Relaxed surfaces of Sr2MgGeO5 (Ima2)

Miller indices refer to the conventional cell with roughly a = 15.4 Å, b = 5.7 Å, c = 5.5 Å. A slab's termination, or an adsorbate's site, needn't be the most stable one. Unless it was free, the lattice is the bulk crystal's, which may come from another functional.

A (211) slab (6 Ge, 6 Mg, 30 O and 12 Sr atoms), relaxed in r2SCAN with the first 18 atoms held:
54
Lattice="7.9748 0 0 -0.1521 8.8769 0 0 0 25.1692" pbc="T T F"
O 1.231 3.528 11.345
O 3.93 7.904 11.261
Mg 1.936 7.991 11.296
Mg 5.923 7.991 11.296
O -0.058 8.071 11.345
O 5.898 1.424 12.138
Sr -0.059 5.712 12.308
Sr 4.073 5.649 12.432
O 2.378 1.222 12.541
Ge 1.662 2.728 12.937
O 2.004 7.013 13.033
O 5.991 7.181 13.118
Ge 6.247 2.47 13.45
O 5.898 4.147 13.506
Sr 3.929 8.54 13.728
O 0.068 2.307 13.775
O 2.378 3.945 13.909
Sr 0.086 8.478 13.852
O 7.939 0.762 7.691
O 3.965 0.858 7.705
Mg 1.971 1.188 7.889
Mg 5.954 1.191 7.899
O 5.04 5.486 8.015
Sr 3.811 7.442 8.716
O 1.78 2.949 8.783
Sr 7.757 7.331 8.85
O 5.994 2.865 9.155
Ge 5.425 4.511 9.364
O 1.996 0.014 9.501
O 5.85 8.789 9.456
O 1.705 5.875 9.787
Ge 2.142 4.208 9.869
Sr 7.918 1.557 10.161
Sr 4.069 1.477 10.305
O 3.856 4.095 10.391
O 6.241 5.579 10.506
Mg 2.062 6.076 14.83
O 5.379 1.721 14.872
O 0.082 6.019 14.85
O 4.056 6.209 14.905
Mg 6.071 6.172 14.867
Sr 4.101 3.845 15.804
O 1.932 8.269 15.813
O 6.382 8.196 15.929
Sr 0.282 3.706 16.124
Ge 5.947 0.878 16.411
O 2.297 2.272 16.357
O 6.052 5.338 16.78
O 2.094 5.386 16.821
Ge 2.555 0.685 16.914
Sr 0.098 6.797 17.114
O 4.359 0.422 17.172
O 6.951 1.947 17.236
Sr 4.109 6.725 17.207

A (010) slab (8 Ge, 8 Mg, 40 O and 16 Sr atoms), relaxed in r2SCAN:
72
Lattice="5.5304 0 0 0 15.8647 0 0 0 26.9032" pbc="T T F"
O 4.452 0.059 7.984
O 1.118 7.931 8
O 4.697 3.966 8.446
O 2.632 13.444 8.888
Sr 0.017 14.218 8.933
O 2.775 10.33 9.001
Ge 3.138 3.809 9.066
Sr 0.111 6.19 9.117
Sr 5.511 9.56 9.11
Sr 0.017 1.687 9.215
Mg 2.547 8.264 9.217
Mg 2.977 15.77 9.206
O 2.568 2.238 9.403
Ge 2.934 11.925 9.599
O 2.321 5.16 9.663
O 4.737 12.018 10.05
O 4.157 7.88 10.254
O 1.351 15.722 10.35
O 1.378 8.17 10.774
O 4.122 15.727 10.751
O 1.939 11.903 11.158
O 5.319 2.57 11.64
Ge 0.158 11.974 11.599
O 5.402 5.606 11.751
Sr 2.687 6.373 11.866
Sr 2.827 1.57 11.953
Mg 5.437 7.796 11.987
Mg 0.052 15.734 11.996
Sr 2.797 14.24 12.103
Sr 2.673 9.592 12.225
O 5.288 10.476 12.327
Ge 0.129 4.047 12.431
O 5.487 13.497 12.362
O 1.909 3.996 12.919
O 1.484 0.091 13.336
O 4.002 7.861 13.336
O 4.249 0.091 13.568
O 1.236 7.861 13.567
O 4.674 3.996 13.984
Ge 2.894 4.047 14.472
O 2.722 13.497 14.541
O 2.523 10.476 14.577
Sr 5.438 9.592 14.678
Sr 0.032 14.24 14.8
Sr 0.061 1.57 14.95
Mg 2.672 7.796 14.916
Mg 2.817 15.734 14.908
Sr 5.452 6.373 15.038
O 2.637 5.606 15.152
O 2.553 2.57 15.263
Ge 2.924 11.974 15.304
O 4.704 11.903 15.745
O 4.144 8.17 16.129
O 1.356 15.727 16.153
O 1.392 7.88 16.65
O 4.116 15.722 16.553
O 1.972 12.018 16.853
O 5.086 5.16 17.24
Ge 0.169 11.925 17.304
O 5.333 2.238 17.5
Sr 2.782 1.687 17.688
Mg 5.312 8.264 17.686
Mg 0.211 15.77 17.697
Ge 0.373 3.809 17.837
Sr 2.876 6.19 17.786
Sr 2.745 9.56 17.793
O 0.01 10.33 17.902
O 5.397 13.444 18.016
Sr 2.782 14.218 17.97
O 1.932 3.966 18.457
O 1.687 0.059 18.919
O 3.884 7.931 18.903

A (211) slab (6 Ge, 6 Mg, 30 O and 12 Sr atoms), relaxed in r2SCAN with the first 18 atoms held:
54
Lattice="7.9748 0 0 -0.1521 8.8769 0 0 0 25.2887" pbc="T T F"
O 5.898 1.424 11.261
Sr -0.059 5.712 11.43
Sr 4.073 5.649 11.554
O 2.378 1.222 11.663
Ge 1.662 2.728 12.059
O 2.004 7.013 12.156
O 5.991 7.181 12.24
Ge 6.247 2.47 12.573
O 5.898 4.147 12.629
O 0.068 2.307 12.898
Sr 3.929 8.54 12.851
O 2.378 3.945 13.031
Sr 0.086 8.478 12.975
O 0.095 6.115 13.944
O 5.37 1.739 14.028
Mg 2.088 6.202 13.979
Mg 6.075 6.202 13.979
O 4.082 6.283 14.028
O 1.956 2.778 8.014
Sr 3.816 7.306 8.124
Sr -0.078 7.232 8.174
O 6.117 2.944 8.42
O 5.899 8.687 8.438
O 1.924 8.684 8.484
Ge 5.353 4.466 8.568
O 1.771 5.746 8.867
Sr 0.029 1.496 9.007
Ge 2.124 4.076 9.083
Sr 4.161 1.451 9.24
O 6.125 5.76 9.483
O 3.858 4.022 9.657
O 3.946 7.973 10.372
O -0.032 8.107 10.412
O 1.106 3.549 10.541
Mg 5.945 8.146 10.455
Mg 1.956 8.176 10.479
O 2.033 8.694 14.573
Sr 4.106 3.824 14.962
Sr 0.271 3.753 15.097
O 6.669 8.453 15.229
Ge 5.905 0.984 15.615
O 2.141 5.319 15.8
O 6.108 5.321 15.795
Ge 2.544 0.611 16.107
O 2.235 2.346 16.136
O 4.378 0.399 16.255
O 6.513 2.386 16.387
Sr 0.204 6.825 16.514
Sr 4.005 6.732 16.608
O 1.939 8.339 17.315
Mg 2.199 4.034 17.375
Mg 6.194 4.094 17.367
O 4.189 4.401 17.566
O 0.223 4.481 17.593

A (411) slab (8 Ge, 8 Mg, 40 O and 16 Sr atoms), relaxed in r2SCAN with the first 29 atoms held:
72
Lattice="7.9748 0 0 3.6831 11.244 0 0 0 26.7769" pbc="T T F"
Sr 3.929 6.772 11.654
Sr 8.06 6.673 11.752
O 8.069 4.125 11.922
Ge 9.485 9.93 11.873
Mg 2.088 4.197 11.983
Mg 6.075 4.197 11.983
O 4.082 4.258 12.055
Sr 4.081 1.715 12.221
Sr 8.213 1.616 12.319
Ge 6.095 9.522 12.279
O 7.891 9.265 12.535
O 5.745 11.096 12.863
O 10.201 10.776 13.181
O 6.143 2.719 13.322
O 5.218 8.368 13.428
O 2.156 2.852 13.455
O 9.885 6.122 13.514
O 6.366 5.802 13.832
Sr 8.068 3.948 14.465
Sr 4.225 3.849 14.563
O 4.234 1.301 14.733
Ge 5.65 7.106 14.684
Mg 2.24 1.373 14.794
Mg 6.227 1.373 14.794
O 8.222 1.434 14.866
Sr 3.929 10.135 15.032
Ge 2.26 6.698 15.09
Sr 8.06 10.036 15.13
O 4.056 6.441 15.346
O 5.824 8.509 7.773
O 9.851 11.021 8.148
O 1.467 3.016 8.179
Sr 7.692 9.739 8.383
O 2.36 0.173 8.716
Sr 4.153 9.752 8.792
O 3.877 7.135 9.104
Ge 1.661 1.657 9.217
Mg 5.971 7.245 9.248
O 8.051 7.322 9.235
Ge 6.261 0.924 9.423
Sr 3.871 4.262 9.445
Sr 7.949 4.479 9.381
Mg 9.95 7.209 9.454
O 5.725 2.556 9.646
O 8 0.937 9.908
O 2.008 5.567 10.5
O 5.996 5.63 10.473
O 2.31 2.404 10.672
O 9.001 11.224 10.735
O 5.684 8.837 10.763
O 10.203 8.595 11.052
O 9.896 8.294 15.679
O 6.379 8.087 15.904
O 9.323 5.513 16.079
O 6.296 0.019 16.272
O 6.118 2.938 16.296
O 2.278 0.017 16.382
O 2.873 3.228 16.895
Sr 4.298 1.195 17.237
Sr 8.266 1.112 17.28
Mg 10.023 9.651 17.321
Ge 1.866 4.491 17.517
O 6.17 5.539 17.541
O 3.947 9.563 17.553
Mg 6.028 9.595 17.607
O 8.123 9.726 17.655
Ge 6.47 3.861 17.766
O 8.314 3.601 17.888
Sr 7.929 7.215 17.959
Sr 4.342 7.084 18.141
O 2.256 5.75 18.612
O 6.127 8.195 18.966

A (100) slab (8 Ge, 8 Mg, 40 O and 16 Sr atoms), relaxed in r2SCAN with the first 32 atoms held:
72
Lattice="7.9748 0 0 0.3043 7.969 0 0 0 31.2647" pbc="T T F"
O 0.084 1.228 13.249
Ge 1.88 1.592 13.249
Ge 6.465 2.167 13.249
O 6.896 3.948 13.249
O 4.223 5.213 13.249
Ge 6.02 5.576 13.249
Ge 2.629 6.151 13.249
O 3.061 7.932 13.249
O 5.749 1.844 14.773
O 2.229 2.295 14.773
O 1.913 5.829 14.773
O 6.369 6.279 14.773
Sr 4.046 0.083 15.632
Sr 4.054 3.929 15.632
Sr 0.211 4.068 15.632
Sr 8.194 7.913 15.632
O 1.984 0.019 17.121
O 8.032 2.003 17.121
O 6.123 4.003 17.121
O 4.197 5.987 17.121
Mg 2.052 2.011 17.215
Mg 6.039 2.011 17.215
Mg 2.204 5.995 17.215
Mg 6.191 5.995 17.215
O 5.971 0.019 17.309
O 4.045 2.003 17.309
O 2.136 4.003 17.309
O 8.185 5.987 17.309
Sr 0.059 0.083 18.798
Sr 8.041 3.929 18.798
Sr 4.198 4.068 18.798
Sr 4.206 7.913 18.798
Sr 4.181 0.002 7.729
Sr 7.718 0.049 7.726
O 1.961 0.022 7.883
Mg 2.029 2.062 8.841
Mg 2.198 5.957 8.829
O 2.118 4.01 8.937
O 3.967 1.811 9.227
O 0.258 6.198 9.219
O 5.955 0.025 9.296
O 0.115 1.768 9.359
O 4.109 6.255 9.361
Mg 6.039 2.072 9.612
Mg 6.161 5.955 9.61
O 6.099 4.017 9.769
Sr 0.357 4.03 10.57
Sr 3.869 3.994 10.574
Sr 4.041 0.136 11.009
Sr 8.172 7.876 11.009
O 5.815 1.714 11.726
O 2.253 2.211 11.698
O 1.89 5.9 11.723
O 6.313 6.389 11.758
O 1.596 1.88 19.73
O 6.225 2.275 19.695
O 5.79 5.879 19.719
O 2.352 6.558 19.884
O 2.941 4.031 20.905
O 3.99 1.312 21.098
O 8.156 5.244 21.054
Ge 5.777 1.587 21.215
Ge 2.451 2.247 21.162
Ge 1.972 5.596 21.237
Ge 6.552 6.197 21.226
O 6.915 7.948 21.272
O 6.03 2.536 22.644
O 6.006 5.522 22.721
O 1.889 2.434 22.78
O 2.158 5.608 22.949
Sr 7.968 3.896 23.134
Sr 4.106 4.109 23.121
